Relaxed structures: I4/mmm Ba2ZrO4(001) on P63/mmc MoTe2(0001)

3 cells of Ba2ZrO4(001) on 5 of MoTe2(0001), with [1-10] along [1-100]; the film is strained by +3.9% and −0.1% in the plane and −0.9% along its normal. The learned potential PET-MAD placed the film on the substrate, for up to three pairs of terminations. DFT then relaxed up to 6 Å on each side of the interface, with the rest of the substrate held and the rest of the film rigid, and the same atoms of each slab alone.

The interface (18 Ba, 20 Mo, 36 O, 40 Te and 9 Zr atoms), relaxed in r2SCAN+rVV10:
123
Lattice="0 6.1415 0 -8.8645 -3.0708 0 0 0 60.48" pbc="T T F"
Te -7.097 -2.047 7.507
Te -5.324 1.024 7.507
Te -1.778 1.024 7.507
Te -3.551 4.094 7.507
Te -0.005 4.094 7.507
Mo -5.326 -1.023 9.297
Mo -7.099 2.048 9.297
Mo -3.553 2.048 9.297
Mo -0.007 2.048 9.297
Mo -1.78 5.119 9.297
Te -7.098 -2.047 11.091
Te -5.325 1.024 11.091
Te -1.779 1.024 11.091
Te -3.552 4.094 11.091
Te -0.006 4.094 11.091
Te -5.319 -1.024 14.569
Te -7.092 2.047 14.569
Te -3.546 2.047 14.569
Te 0 2.047 14.569
Te -1.773 5.118 14.569
Mo -7.092 -2.047 16.364
Mo -5.319 1.024 16.364
Mo -1.773 1.024 16.364
Mo -3.546 4.094 16.364
Mo 0 4.094 16.364
Te -5.319 -1.024 18.159
Te -7.092 2.047 18.159
Te -3.546 2.047 18.159
Te 0 2.047 18.159
Te -1.773 5.118 18.159
Te -7.092 -2.047 21.688
Te -5.319 1.024 21.688
Te -1.773 1.024 21.688
Te -3.546 4.094 21.688
Te 0 4.094 21.688
Mo -5.319 -1.024 23.484
Mo -7.092 2.047 23.484
Mo -3.546 2.047 23.484
Mo 0 2.047 23.484
Mo -1.773 5.118 23.484
Te -7.092 -2.047 25.279
Te -5.319 1.024 25.279
Te -1.773 1.024 25.279
Te -3.546 4.094 25.279
Te 0 4.094 25.279
Te -5.319 -1.025 28.782
Te -7.095 2.049 28.78
Te -3.545 2.049 28.78
Te -0.003 2.048 28.788
Te -1.772 5.119 28.787
Mo -7.093 -2.048 30.578
Mo -8.862 1.026 30.579
Mo -5.321 1.027 30.57
Mo -1.779 1.026 30.579
Mo -3.546 4.094 30.577
Te -5.319 -1.006 32.365
Te -0.001 2.036 32.371
Te -7.08 2.05 32.371
Te -3.561 2.051 32.37
Te -1.775 5.107 32.372
O -8.334 -2.731 35.568
O -5.378 0.766 35.563
O -2.393 3.409 35.565
Ba -8.331 0.657 35.699
Ba -2.392 0.656 35.7
Ba -5.37 3.463 35.701
O -6.844 -1.012 37.531
O -3.888 -1.011 37.523
Zr -8.318 -2.53 37.617
Zr -5.366 0.518 37.604
O -0.927 2.055 37.629
Zr -2.414 3.612 37.612
O -0.942 5.127 37.627
O -6.845 2.058 37.697
O -3.888 2.057 37.69
Ba -8.32 0.521 39.581
Ba -2.413 0.52 39.581
Ba -5.364 3.629 39.583
O -8.318 -2.517 39.729
O -5.364 0.406 39.719
O -2.422 3.627 39.726
O -8.322 0.521 42.165
O -2.413 0.521 42.165
O -5.368 3.592 42.165
Ba -8.321 -2.546 42.317
Ba -5.366 0.525 42.317
Ba -2.411 3.596 42.317
O -6.845 -1.012 44.267
O -3.888 -1.014 44.27
Zr -8.322 0.523 44.269
Zr -2.412 0.523 44.269
O -6.843 2.057 44.27
O -3.891 2.058 44.267
O -0.933 2.057 44.27
Zr -5.367 3.594 44.269
O -0.936 5.129 44.267
Ba -8.321 -2.546 46.22
Ba -5.366 0.525 46.22
Ba -2.411 3.595 46.22
O -8.322 0.524 46.373
O -2.412 0.523 46.373
O -5.367 3.594 46.373
O -8.328 -2.547 48.793
O -5.373 0.523 48.793
O -2.419 3.594 48.793
Ba -8.321 0.527 48.953
Ba -2.412 0.527 48.953
Ba -5.367 3.598 48.953
Zr -8.321 -2.544 50.932
O -6.847 -1.012 50.926
O -3.894 -1.013 50.925
Zr -5.366 0.527 50.932
O -6.849 2.058 50.925
O -3.892 2.058 50.926
O -0.94 2.058 50.925
Zr -2.411 3.598 50.932
O -0.937 5.129 50.926
Ba -8.314 0.53 52.832
Ba -2.405 0.53 52.832
Ba -5.359 3.601 52.832
O -8.334 -2.553 52.976
O -5.38 0.518 52.976
O -2.425 3.588 52.976

The strained slab of I4/mmm Ba2ZrO4(001) alone (18 Ba, 36 O and 9 Zr atoms), relaxed in r2SCAN+rVV10:
63
Lattice="0 6.1415 0 -8.8645 -3.0708 0 0 0 30.72" pbc="T T F"
O -8.331 -2.765 6.658
O -5.386 0.777 6.656
O -2.428 3.376 6.657
Ba -8.32 0.673 6.784
Ba -2.403 0.675 6.784
Ba -5.365 3.461 6.782
O -6.848 -1.016 8.605
O -3.891 -1.013 8.605
Zr -8.32 -2.532 8.699
Zr -5.368 0.517 8.694
O -0.933 2.045 8.701
Zr -2.417 3.611 8.697
O -0.944 5.115 8.71
O -6.849 2.053 8.791
O -3.895 2.052 8.784
Ba -8.326 0.515 10.668
Ba -2.413 0.529 10.669
Ba -5.369 3.63 10.67
O -8.326 -2.515 10.817
O -5.373 0.389 10.812
O -2.423 3.601 10.816
O -8.325 0.519 13.253
O -2.416 0.519 13.253
O -5.371 3.59 13.253
Ba -8.324 -2.547 13.405
Ba -5.369 0.523 13.405
Ba -2.414 3.594 13.405
O -6.848 -1.014 15.355
O -3.891 -1.016 15.357
Zr -8.325 0.522 15.357
Zr -2.415 0.522 15.357
O -6.846 2.055 15.357
O -3.894 2.057 15.355
O -0.936 2.055 15.357
Zr -5.37 3.593 15.357
O -0.939 5.128 15.355
Ba -8.324 -2.548 17.308
Ba -5.369 0.523 17.308
Ba -2.414 3.594 17.308
O -8.325 0.522 17.46
O -2.415 0.522 17.46
O -5.37 3.592 17.46
O -8.332 -2.549 19.881
O -5.377 0.522 19.881
O -2.422 3.593 19.881
Ba -8.325 0.525 20.04
Ba -2.415 0.525 20.04
Ba -5.37 3.596 20.04
Zr -8.324 -2.545 22.019
O -6.85 -1.014 22.014
O -3.897 -1.014 22.013
Zr -5.369 0.526 22.019
O -6.852 2.056 22.013
O -3.895 2.057 22.014
O -0.943 2.056 22.013
Zr -2.414 3.596 22.019
O -0.941 5.128 22.014
Ba -8.317 0.529 23.92
Ba -2.408 0.529 23.92
Ba -5.362 3.599 23.92
O -8.337 -2.555 24.064
O -5.383 0.516 24.064
O -2.428 3.587 24.064
